Relaxed structures: P63mc ZnO(0001)A on P-6c2 BaTiSi3O9(0001)

8 cells of ZnO(0001)A on 2 of BaTiSi3O9(0001), with [11-20] along [11-20]; the film is strained by +2.6% and +2.6% in the plane and −2.7% along its normal. The learned potential PET-MAD placed the film on the substrate, for up to three pairs of terminations. DFT then relaxed up to 6 Å on each side of the interface, with the rest of the substrate held and the rest of the film rigid, and the same atoms of each slab alone.

The strained slab of P63mc ZnO(0001)A alone (72 O and 72 Zn atoms), relaxed in r2SCAN+rVV10:
144
Lattice="6.6303 0 0 0 11.4841 0 0 0 35.84" pbc="T T F"
O 1.312 3.424 6.975
O 4.627 9.166 6.974
Zn 2.797 2.566 7.992
Zn 6.457 2.567 7.993
Zn 1.312 5.139 7.992
Zn 3.142 8.309 7.993
Zn 6.112 8.308 7.992
Zn 4.627 10.881 7.992
O 4.627 1.509 8.364
O 1.312 7.252 8.364
Zn 4.627 5.337 8.616
Zn 1.312 11.08 8.616
O 1.312 1.461 8.797
O 3.012 4.405 8.797
O 6.242 4.405 8.797
O 4.627 7.202 8.796
O 2.927 10.148 8.797
O 6.327 10.147 8.797
Zn 4.626 1.508 10.425
Zn 1.311 7.25 10.425
Zn 1.311 1.542 10.758
Zn 2.938 4.361 10.758
Zn 6.314 4.361 10.758
Zn 4.626 7.285 10.758
Zn 2.999 10.103 10.758
Zn 6.254 10.103 10.758
O 3.011 2.44 11.217
O 6.241 2.44 11.217
O 4.626 5.336 11.242
O 1.311 5.385 11.217
O 2.926 8.182 11.217
O 6.327 8.182 11.217
O 1.311 11.078 11.242
O 4.626 11.127 11.217
Zn 2.969 2.463 13.205
Zn 6.284 2.463 13.205
Zn 1.311 5.334 13.205
Zn 4.626 5.334 13.205
Zn 2.968 8.205 13.205
Zn 6.284 8.205 13.205
Zn 1.311 11.076 13.205
Zn 4.626 11.076 13.205
O 1.31 1.505 13.745
O 4.625 1.505 13.745
O 2.968 4.376 13.745
O 6.283 4.376 13.745
O 1.31 7.247 13.745
O 4.625 7.247 13.745
O 2.968 10.118 13.745
O 6.283 10.118 13.745
Zn 1.311 1.506 15.736
Zn 4.626 1.506 15.736
Zn 2.968 4.377 15.736
Zn 6.284 4.377 15.736
Zn 1.311 7.248 15.736
Zn 4.626 7.248 15.736
Zn 2.968 10.119 15.736
Zn 6.284 10.119 15.736
O 2.969 2.463 16.275
O 6.284 2.463 16.275
O 1.311 5.334 16.275
O 4.626 5.334 16.275
O 2.969 8.205 16.275
O 6.284 8.205 16.275
O 1.311 11.076 16.275
O 4.626 11.076 16.275
Zn 2.969 2.463 18.266
Zn 6.284 2.463 18.266
Zn 1.311 5.334 18.266
Zn 4.626 5.334 18.266
Zn 2.968 8.205 18.266
Zn 6.284 8.205 18.266
Zn 1.311 11.076 18.266
Zn 4.626 11.076 18.266
O 1.31 1.505 18.806
O 4.625 1.505 18.806
O 2.968 4.376 18.806
O 6.283 4.376 18.806
O 1.31 7.247 18.806
O 4.625 7.247 18.806
O 2.968 10.118 18.806
O 6.283 10.118 18.806
Zn 1.311 1.506 20.797
Zn 4.626 1.506 20.797
Zn 2.968 4.377 20.797
Zn 6.284 4.377 20.797
Zn 1.311 7.248 20.797
Zn 4.626 7.248 20.797
Zn 2.968 10.119 20.797
Zn 6.284 10.119 20.797
O 2.969 2.463 21.336
O 6.284 2.463 21.336
O 1.311 5.334 21.336
O 4.626 5.334 21.336
O 2.969 8.205 21.336
O 6.284 8.205 21.336
O 1.311 11.076 21.336
O 4.626 11.076 21.336
Zn 2.969 2.463 23.327
Zn 6.284 2.463 23.327
Zn 1.311 5.334 23.327
Zn 4.626 5.334 23.327
Zn 2.968 8.205 23.327
Zn 6.284 8.205 23.327
Zn 1.311 11.076 23.327
Zn 4.626 11.076 23.327
O 1.31 1.505 23.867
O 4.625 1.505 23.867
O 2.968 4.376 23.867
O 6.283 4.376 23.867
O 1.31 7.247 23.867
O 4.625 7.247 23.867
O 2.968 10.118 23.867
O 6.283 10.118 23.867
Zn 1.312 1.478 25.844
Zn 4.626 1.506 25.841
Zn 2.993 4.391 25.845
Zn 6.259 4.39 25.844
Zn 1.311 7.248 25.841
Zn 4.627 7.22 25.844
Zn 2.944 10.132 25.844
Zn 6.308 10.133 25.845
O 2.984 2.453 26.412
O 6.27 2.452 26.41
O 1.31 5.35 26.41
O 4.627 5.333 26.373
O 2.955 8.194 26.41
O 6.3 8.195 26.412
O 1.312 11.075 26.373
O 4.626 11.092 26.41
Zn 2.699 2.62 28.35
Zn 6.557 2.616 28.347
Zn 1.307 5.021 28.347
Zn 3.242 8.358 28.347
Zn 6.014 8.362 28.35
Zn 4.623 10.763 28.347
Zn 4.627 5.333 28.425
Zn 1.312 11.075 28.425
O 1.314 1.47 28.859
O 2.996 4.394 28.857
O 6.253 4.389 28.859
O 4.629 7.212 28.859
O 2.938 10.131 28.859
O 6.311 10.136 28.857

The interface (8 Ba, 144 O, 24 Si, 8 Ti and 72 Zn atoms), relaxed in r2SCAN+rVV10:
256
Lattice="6.6303 0 0 0 11.4841 0 0 0 56" pbc="T T F"
O 3.554 8.343 7.087
O 2.045 10.373 7.122
O 0.814 4.383 7.154
O 0.05 8.93 7.342
O 4.035 0.844 7.508
O 5.469 6.7 7.493
O 1.56 1.617 7.578
O 3.432 3.437 7.625
Si 1.844 8.667 7.618
O 1.502 6.851 7.743
Si 5.13 8.36 7.677
Si 2.491 0.216 7.887
Si 1.742 3.242 7.899
Si 0.216 5.853 7.87
Si 4.442 2.274 8.077
O 5.651 2.464 9.018
O 4.833 9.119 9.15
O 2.113 8.742 9.238
O 6.265 5.265 9.279
O 1.713 3.599 9.453
O 2.567 11.393 9.459
Ba 3.454 5.965 9.888
Ti 3.322 9.61 10.339
Ba 0.005 11.218 10.274
Ti 0.069 3.872 10.489
O 5.024 3.901 11.425
O 0.674 2.356 11.493
O 0.936 5.13 11.522
O 4.02 8.14 11.461
O 1.758 9.71 11.539
O 4.236 10.914 11.467
Si 3.813 0.252 12.799
O 2.268 0.796 12.799
O 4.807 1.566 12.799
Si 1.627 2.313 12.799
Si 4.505 3.176 12.799
O 2.871 3.38 12.799
Si 0.498 5.994 12.799
O 5.583 6.538 12.799
O 1.492 7.308 12.799
Si 4.942 8.056 12.799
Si 1.19 8.918 12.799
O 6.186 9.122 12.799
O 0.747 2.409 14.141
O 5.028 3.89 14.141
O 0.855 5.185 14.141
O 4.062 8.151 14.141
O 1.713 9.633 14.141
O 4.171 10.927 14.141
Ba 0 0 15.245
Ti 0 3.828 15.245
Ba 3.315 5.742 15.245
Ti 3.315 9.57 15.245
O 5.883 2.409 16.349
O 1.603 3.89 16.349
O 5.775 5.185 16.349
O 2.568 8.151 16.349
O 4.918 9.633 16.349
O 2.46 10.927 16.349
Si 2.817 0.252 17.691
O 4.362 0.796 17.691
O 1.823 1.566 17.691
Si 5.003 2.313 17.691
Si 2.125 3.176 17.691
O 3.76 3.38 17.691
Si 6.132 5.994 17.691
O 1.047 6.538 17.691
O 5.138 7.308 17.691
Si 1.688 8.056 17.691
Si 5.44 8.918 17.691
O 0.445 9.122 17.691
O 5.883 2.409 19.033
O 1.603 3.89 19.033
O 5.775 5.185 19.033
O 2.568 8.151 19.033
O 4.918 9.633 19.033
O 2.46 10.927 19.033
Ba 0 0 20.137
Ti 0 3.828 20.137
Ba 3.315 5.742 20.137
Ti 3.315 9.57 20.137
O 4.173 11 21.103
O 5.043 3.874 21.249
O 0.901 5.176 21.248
O 0.705 2.433 21.255
O 4.061 8.206 21.28
O 1.807 9.659 21.378
O 5.603 6.546 22.427
Si 3.722 0.22 22.473
O 2.203 0.81 22.486
O 2.885 3.384 22.53
Si 5.02 8.063 22.547
O 4.77 1.504 22.585
Si 1.61 2.355 22.587
Si 4.519 3.134 22.581
Si 0.495 5.969 22.59
O 1.51 7.294 22.647
O 6.239 9.151 22.576
Si 1.241 8.914 22.689
O 4.017 10.787 23.74
O 0.815 2.446 23.961
O 5.013 3.76 23.955
O 0.709 5.2 23.963
O 4.268 8.064 23.98
O 1.671 9.561 24.117
Ba 6.328 0.137 24.649
Ba 3.244 5.59 24.795
Ti 3.402 9.325 25.036
Ti 6.569 3.817 25.264
O 6.165 2.193 26.198
O 2.802 8.05 26.193
O 4.465 10.279 26.194
O 1.499 4.239 26.254
O 5.377 4.887 26.264
Zn 6.318 1.993 28.038
Zn 1.389 4.761 28.039
Zn 4.778 4.803 28.031
Zn 3.039 7.666 28.012
Zn 4.665 10.486 28.038
Zn 3.009 1.98 28.474
Zn 6.345 7.636 28.497
O 3.091 5.758 28.636
Zn 1.355 10.547 28.56
O 3.018 0.032 28.726
O 6.309 0.011 28.672
O 1.333 2.832 28.809
O 4.654 2.91 28.763
O 6.455 5.755 28.795
O 1.36 8.638 28.77
O 4.695 8.592 28.755
Zn 3.051 5.746 30.604
Zn 6.293 0.048 30.679
Zn 4.702 2.925 30.729
Zn 4.659 8.621 30.725
Zn 3.054 0.022 30.754
Zn 1.341 2.899 30.758
Zn 6.376 5.715 30.752
Zn 1.393 8.594 30.777
O 1.356 10.554 31.226
O 3.035 1.931 31.264
O 6.324 1.923 31.286
O 1.419 4.802 31.285
O 4.694 4.819 31.279
O 3.032 7.645 31.276
O 6.34 7.668 31.265
O 4.684 10.536 31.271
Zn 3.032 1.927 33.252
Zn 6.347 1.927 33.252
Zn 1.374 4.798 33.252
Zn 4.69 4.798 33.252
Zn 3.032 7.669 33.252
Zn 6.347 7.669 33.252
Zn 1.374 10.54 33.252
Zn 4.69 10.54 33.252
O 3.031 0.014 33.792
O 6.346 0.014 33.792
O 1.374 2.885 33.792
O 4.689 2.885 33.792
O 3.031 5.756 33.792
O 6.346 5.756 33.792
O 1.374 8.627 33.792
O 4.689 8.627 33.792
Zn 3.032 0.013 35.783
Zn 6.347 0.013 35.783
Zn 1.374 2.884 35.783
Zn 4.689 2.884 35.783
Zn 3.032 5.755 35.783
Zn 6.347 5.755 35.783
Zn 1.374 8.626 35.783
Zn 4.689 8.626 35.783
O 3.032 1.927 36.322
O 6.347 1.927 36.322
O 1.375 4.798 36.322
O 4.69 4.798 36.322
O 3.032 7.669 36.322
O 6.347 7.669 36.322
O 1.375 10.54 36.322
O 4.69 10.54 36.322
Zn 3.032 1.927 38.312
Zn 6.347 1.927 38.312
Zn 1.374 4.798 38.312
Zn 4.69 4.798 38.312
Zn 3.032 7.669 38.312
Zn 6.347 7.669 38.312
Zn 1.374 10.54 38.312
Zn 4.69 10.54 38.312
O 3.031 0.014 38.853
O 6.346 0.014 38.853
O 1.374 2.885 38.853
O 4.689 2.885 38.853
O 3.031 5.756 38.853
O 6.346 5.756 38.853
O 1.374 8.627 38.853
O 4.689 8.627 38.853
Zn 3.032 0.013 40.844
Zn 6.347 0.013 40.844
Zn 1.374 2.884 40.844
Zn 4.689 2.884 40.844
Zn 3.032 5.755 40.844
Zn 6.347 5.755 40.844
Zn 1.374 8.626 40.844
Zn 4.689 8.626 40.844
O 3.032 1.927 41.383
O 6.347 1.927 41.383
O 1.375 4.798 41.383
O 4.69 4.798 41.383
O 3.032 7.669 41.383
O 6.347 7.669 41.383
O 1.375 10.54 41.383
O 4.69 10.54 41.383
Zn 3.032 1.927 43.373
Zn 6.347 1.927 43.373
Zn 1.374 4.798 43.373
Zn 4.69 4.798 43.373
Zn 3.032 7.669 43.373
Zn 6.347 7.669 43.373
Zn 1.374 10.54 43.373
Zn 4.69 10.54 43.373
O 3.031 0.014 43.914
O 6.346 0.014 43.914
O 1.374 2.885 43.914
O 4.689 2.885 43.914
O 3.031 5.756 43.914
O 6.346 5.756 43.914
O 1.374 8.627 43.914
O 4.689 8.627 43.914
Zn 3.032 0.013 45.888
Zn 6.348 0.042 45.891
Zn 1.349 2.871 45.891
Zn 4.714 2.87 45.891
Zn 3.033 5.784 45.891
Zn 6.347 5.755 45.888
Zn 1.399 8.612 45.891
Zn 4.665 8.613 45.891
O 6.348 1.928 46.42
O 3.033 7.67 46.42
O 3.031 1.911 46.456
O 1.361 4.809 46.457
O 4.705 4.808 46.458
O 6.347 7.653 46.456
O 1.39 10.55 46.458
O 4.676 10.551 46.457
Zn 3.029 2.24 48.394
Zn 1.648 4.645 48.394
Zn 4.42 4.641 48.397
Zn 6.344 7.982 48.394
Zn 1.105 10.383 48.397
Zn 4.963 10.387 48.394
Zn 6.348 1.928 48.472
Zn 3.033 7.67 48.472
O 6.35 0.049 48.905
O 1.344 2.873 48.906
O 4.717 2.867 48.904
O 3.035 5.791 48.905
O 1.401 8.609 48.904
O 4.659 8.614 48.906

The interface (8 Ba, 144 O, 24 Si, 8 Ti and 72 Zn atoms), relaxed in r2SCAN+rVV10:
256
Lattice="6.6303 0 0 0 11.4841 0 0 0 56" pbc="T T F"
O 3.554 8.343 6.946
O 0.814 4.383 7.014
O 2.045 10.373 6.981
O 0.05 8.93 7.201
O 4.035 0.844 7.367
O 1.56 1.617 7.437
O 5.469 6.7 7.353
O 3.432 3.437 7.484
Si 5.13 8.36 7.536
Si 1.844 8.667 7.477
O 1.502 6.851 7.602
Si 2.491 0.216 7.746
Si 0.216 5.853 7.73
Si 1.742 3.242 7.758
Si 4.442 2.274 7.936
O 5.651 2.464 8.877
O 4.833 9.119 9.009
O 6.265 5.265 9.139
O 2.113 8.742 9.098
O 1.713 3.599 9.312
O 2.567 11.393 9.319
Ba 3.454 5.965 9.747
Ba 0.005 11.218 10.133
Ti 3.322 9.61 10.199
Ti 0.069 3.872 10.349
O 5.024 3.901 11.285
O 4.02 8.14 11.32
O 4.236 10.914 11.326
O 0.674 2.356 11.352
O 0.936 5.13 11.381
O 1.758 9.71 11.398
Si 3.813 0.252 12.658
O 2.268 0.796 12.658
O 4.807 1.566 12.658
Si 1.627 2.313 12.658
Si 4.505 3.176 12.658
O 2.871 3.38 12.658
Si 0.498 5.994 12.658
O 5.583 6.538 12.658
O 1.492 7.308 12.658
Si 4.942 8.056 12.658
Si 1.19 8.918 12.658
O 6.186 9.122 12.658
O 0.747 2.409 14
O 5.028 3.89 14
O 0.855 5.185 14
O 4.062 8.151 14
O 1.713 9.633 14
O 4.171 10.927 14
Ba 0 0 15.104
Ti 0 3.828 15.104
Ba 3.315 5.742 15.104
Ti 3.315 9.57 15.104
O 5.883 2.409 16.208
O 1.603 3.89 16.208
O 5.775 5.185 16.208
O 2.568 8.151 16.208
O 4.918 9.633 16.208
O 2.46 10.927 16.208
Si 2.817 0.252 17.55
O 4.362 0.796 17.55
O 1.823 1.566 17.55
Si 5.003 2.313 17.55
Si 2.125 3.176 17.55
O 3.76 3.38 17.55
Si 6.132 5.994 17.55
O 1.047 6.538 17.55
O 5.138 7.308 17.55
Si 1.688 8.056 17.55
Si 5.44 8.918 17.55
O 0.445 9.122 17.55
O 5.883 2.409 18.892
O 1.603 3.89 18.892
O 5.775 5.185 18.892
O 2.568 8.151 18.892
O 4.918 9.633 18.892
O 2.46 10.927 18.892
Ba 0 0 19.996
Ti 0 3.828 19.996
Ba 3.315 5.742 19.996
Ti 3.315 9.57 19.996
O 4.041 8.084 21.042
O 0.699 2.356 21.062
O 0.937 5.13 21.09
O 1.706 9.699 21.079
O 5.079 3.952 21.153
O 4.138 10.851 21.236
O 2.819 3.364 22.246
O 5.692 6.475 22.342
O 1.532 7.356 22.271
Si 4.988 7.929 22.316
Si 1.118 8.92 22.338
O 6.135 9.082 22.305
O 4.785 1.607 22.394
Si 1.558 2.335 22.433
Si 4.424 3.207 22.415
Si 0.632 5.995 22.401
Si 3.798 0.323 22.489
O 2.248 0.823 22.504
O 4.137 8.04 23.696
O 0.704 2.586 23.754
O 1.024 5.301 23.793
O 1.591 9.546 23.768
O 4.798 3.85 23.852
O 4.118 11.08 23.947
Ti 3.294 9.482 24.407
Ti 6.406 4.168 24.71
O 5.822 5.568 25.736
Ba 6.585 0.586 26.007
Ba 3.313 6.179 26.013
O 3.213 8.999 26.068
O 6.629 3.079 26.165
Zn 6.477 6.301 27.422
Zn 5.105 3.445 27.532
Zn 1.473 3.392 27.572
Zn 1.686 9.131 27.589
Zn 4.783 9.167 27.634
O 3.275 4.16 27.782
O 1.498 7.233 27.849
O 6.556 9.999 27.764
Zn 3.276 0.645 27.93
O 1.593 1.47 27.932
O 4.94 1.503 27.908
O 4.867 7.291 27.947
O 3.225 10.233 28.211
O 6.617 4.503 28.258
Zn 3.257 4.375 29.775
Zn 1.595 7.184 29.818
Zn 6.567 10.114 29.787
Zn 1.528 1.504 29.922
Zn 4.992 1.519 29.905
Zn 4.865 7.207 29.889
Zn 6.576 4.42 30.155
Zn 3.237 10.11 30.161
O 6.568 0.496 30.49
O 3.262 0.602 30.482
O 1.628 3.403 30.495
O 4.891 3.413 30.491
O 3.224 6.243 30.472
O 6.551 6.356 30.528
O 1.557 9.124 30.469
O 4.932 9.153 30.482
Zn 3.249 0.54 32.465
Zn 6.564 0.54 32.465
Zn 1.591 3.411 32.465
Zn 4.907 3.411 32.465
Zn 3.249 6.282 32.465
Zn 6.564 6.282 32.465
Zn 1.591 9.153 32.465
Zn 4.907 9.153 32.465
O 1.591 1.498 33.005
O 4.906 1.498 33.005
O 3.248 4.369 33.005
O 6.564 4.369 33.005
O 1.591 7.24 33.005
O 4.906 7.24 33.005
O 3.248 10.111 33.005
O 6.564 10.111 33.005
Zn 1.591 1.497 34.996
Zn 4.906 1.497 34.996
Zn 3.249 4.368 34.996
Zn 6.564 4.368 34.996
Zn 1.591 7.239 34.996
Zn 4.906 7.239 34.996
Zn 3.249 10.11 34.996
Zn 6.564 10.11 34.996
O 3.249 0.54 35.535
O 6.564 0.54 35.535
O 1.592 3.411 35.535
O 4.907 3.411 35.535
O 3.249 6.282 35.535
O 6.564 6.282 35.535
O 1.592 9.153 35.535
O 4.907 9.153 35.535
Zn 3.249 0.54 37.526
Zn 6.564 0.54 37.526
Zn 1.591 3.411 37.526
Zn 4.907 3.411 37.526
Zn 3.249 6.282 37.526
Zn 6.564 6.282 37.526
Zn 1.591 9.153 37.526
Zn 4.907 9.153 37.526
O 1.591 1.498 38.066
O 4.906 1.498 38.066
O 3.248 4.369 38.066
O 6.564 4.369 38.066
O 1.591 7.24 38.066
O 4.906 7.24 38.066
O 3.248 10.111 38.066
O 6.564 10.111 38.066
Zn 1.591 1.497 40.057
Zn 4.906 1.497 40.057
Zn 3.249 4.368 40.057
Zn 6.564 4.368 40.057
Zn 1.591 7.239 40.057
Zn 4.906 7.239 40.057
Zn 3.249 10.11 40.057
Zn 6.564 10.11 40.057
O 3.249 0.54 40.596
O 6.564 0.54 40.596
O 1.592 3.411 40.596
O 4.907 3.411 40.596
O 3.249 6.282 40.596
O 6.564 6.282 40.596
O 1.592 9.153 40.596
O 4.907 9.153 40.596
Zn 3.249 0.54 42.587
Zn 6.564 0.54 42.587
Zn 1.591 3.411 42.587
Zn 4.907 3.411 42.587
Zn 3.249 6.282 42.587
Zn 6.564 6.282 42.587
Zn 1.591 9.153 42.587
Zn 4.907 9.153 42.587
O 1.591 1.498 43.127
O 4.906 1.498 43.127
O 3.248 4.369 43.127
O 6.564 4.369 43.127
O 1.591 7.24 43.127
O 4.906 7.24 43.127
O 3.248 10.111 43.127
O 6.564 10.111 43.127
Zn 1.591 1.53 45.119
Zn 4.906 1.497 45.076
Zn 3.219 4.352 45.119
Zn 6.593 4.351 45.118
Zn 1.591 7.239 45.076
Zn 4.906 7.272 45.119
Zn 3.278 10.093 45.118
Zn 6.534 10.094 45.119
O 3.248 0.54 45.597
O 6.564 0.54 45.597
O 4.906 3.414 45.596
O 3.249 6.283 45.597
O 6.563 6.282 45.597
O 1.591 9.156 45.596
O 1.591 3.411 45.833
O 4.906 9.153 45.833
Zn 6.443 0.615 47.55
Zn 3.127 6.357 47.55
Zn 3.374 0.614 47.551
Zn 4.908 3.274 47.55
Zn 0.058 6.356 47.551
Zn 1.593 9.016 47.55
Zn 1.592 3.413 47.879
Zn 4.907 9.155 47.879
O 4.908 1.502 48.165
O 1.592 7.245 48.165
O 1.592 1.382 48.259
O 3.351 4.432 48.255
O 6.463 4.433 48.257
O 4.907 7.124 48.259
O 0.036 10.174 48.255
O 3.148 10.175 48.257
Zn 4.907 5.329 49.04
Zn 1.592 11.071 49.04

The strained slab of P63mc ZnO(0001)A alone (72 O and 72 Zn atoms), relaxed in r2SCAN+rVV10:
144
Lattice="6.6303 0 0 0 11.4841 0 0 0 34.56" pbc="T T F"
Zn 3.243 0.553 6.636
Zn 1.607 3.385 6.636
Zn 4.876 3.386 6.636
Zn 6.558 6.295 6.636
Zn 1.561 9.128 6.636
Zn 4.923 9.127 6.636
O 1.651 1.522 6.849
O 4.833 1.523 6.849
O 3.241 4.28 6.849
O 6.557 4.355 6.821
O 1.518 7.265 6.849
O 4.966 7.264 6.849
O 6.557 10.022 6.849
O 3.242 10.097 6.821
Zn 1.537 1.454 8.79
Zn 4.945 1.455 8.79
Zn 3.241 4.405 8.792
Zn 1.63 7.197 8.79
Zn 4.852 7.196 8.79
Zn 6.556 10.147 8.792
Zn 6.557 4.353 8.922
Zn 3.242 10.095 8.922
O 3.242 0.523 9.379
O 6.556 0.524 9.423
O 1.582 3.396 9.38
O 4.901 3.397 9.38
O 3.241 6.266 9.423
O 6.557 6.265 9.379
O 1.586 9.139 9.38
O 4.897 9.138 9.38
Zn 3.241 0.52 11.371
Zn 6.556 0.52 11.371
Zn 1.584 3.392 11.371
Zn 4.899 3.392 11.371
Zn 3.241 6.263 11.371
Zn 6.556 6.263 11.371
Zn 1.584 9.133 11.371
Zn 4.899 9.133 11.371
O 1.583 1.478 11.912
O 4.898 1.478 11.912
O 3.241 4.349 11.912
O 6.556 4.349 11.912
O 1.583 7.22 11.912
O 4.898 7.22 11.912
O 3.241 10.091 11.912
O 6.556 10.091 11.912
Zn 1.584 1.478 13.902
Zn 4.899 1.478 13.902
Zn 3.241 4.348 13.902
Zn 6.556 4.348 13.902
Zn 1.584 7.22 13.902
Zn 4.899 7.22 13.902
Zn 3.241 10.091 13.902
Zn 6.556 10.091 13.902
O 3.241 0.52 14.442
O 6.557 0.52 14.442
O 1.584 3.391 14.442
O 4.899 3.391 14.442
O 3.241 6.262 14.442
O 6.557 6.262 14.442
O 1.584 9.133 14.442
O 4.899 9.133 14.442
Zn 3.241 0.52 16.432
Zn 6.556 0.52 16.432
Zn 1.584 3.392 16.432
Zn 4.899 3.392 16.432
Zn 3.241 6.263 16.432
Zn 6.556 6.263 16.432
Zn 1.584 9.133 16.432
Zn 4.899 9.133 16.432
O 1.583 1.478 16.973
O 4.898 1.478 16.973
O 3.241 4.349 16.973
O 6.556 4.349 16.973
O 1.583 7.22 16.973
O 4.898 7.22 16.973
O 3.241 10.091 16.973
O 6.556 10.091 16.973
Zn 1.584 1.478 18.963
Zn 4.899 1.478 18.963
Zn 3.241 4.348 18.963
Zn 6.556 4.348 18.963
Zn 1.584 7.22 18.963
Zn 4.899 7.22 18.963
Zn 3.241 10.091 18.963
Zn 6.556 10.091 18.963
O 3.241 0.52 19.503
O 6.557 0.52 19.503
O 1.584 3.391 19.503
O 4.899 3.391 19.503
O 3.241 6.262 19.503
O 6.557 6.262 19.503
O 1.584 9.133 19.503
O 4.899 9.133 19.503
Zn 3.241 0.52 21.493
Zn 6.556 0.52 21.493
Zn 1.584 3.392 21.493
Zn 4.899 3.392 21.493
Zn 3.241 6.263 21.493
Zn 6.556 6.263 21.493
Zn 1.584 9.133 21.493
Zn 4.899 9.133 21.493
O 1.583 1.478 22.034
O 4.898 1.478 22.034
O 3.241 4.349 22.034
O 6.556 4.349 22.034
O 1.583 7.22 22.034
O 4.898 7.22 22.034
O 3.241 10.091 22.034
O 6.556 10.091 22.034
Zn 1.583 1.51 24.025
Zn 4.898 1.478 23.982
Zn 3.211 4.332 24.025
Zn 6.585 4.331 24.024
Zn 1.583 7.22 23.982
Zn 4.898 7.252 24.025
Zn 3.27 10.073 24.024
Zn 6.526 10.074 24.025
O 3.24 0.52 24.504
O 6.557 0.52 24.503
O 4.898 3.394 24.503
O 3.242 6.263 24.503
O 6.555 6.262 24.504
O 1.583 9.136 24.503
O 1.583 3.391 24.739
O 4.899 9.133 24.739
Zn 3.366 0.594 26.457
Zn 6.435 0.595 26.456
Zn 4.9 3.254 26.456
Zn 0.051 6.336 26.457
Zn 3.12 6.337 26.456
Zn 1.585 8.996 26.456
Zn 1.584 3.393 26.785
Zn 4.899 9.135 26.785
O 4.9 1.483 27.071
O 1.585 7.225 27.071
O 1.584 1.362 27.165
O 3.344 4.412 27.161
O 6.455 4.413 27.164
O 4.899 7.104 27.165
O 0.029 10.154 27.161
O 3.14 10.155 27.164
Zn 4.899 5.309 27.946
Zn 1.584 11.051 27.946
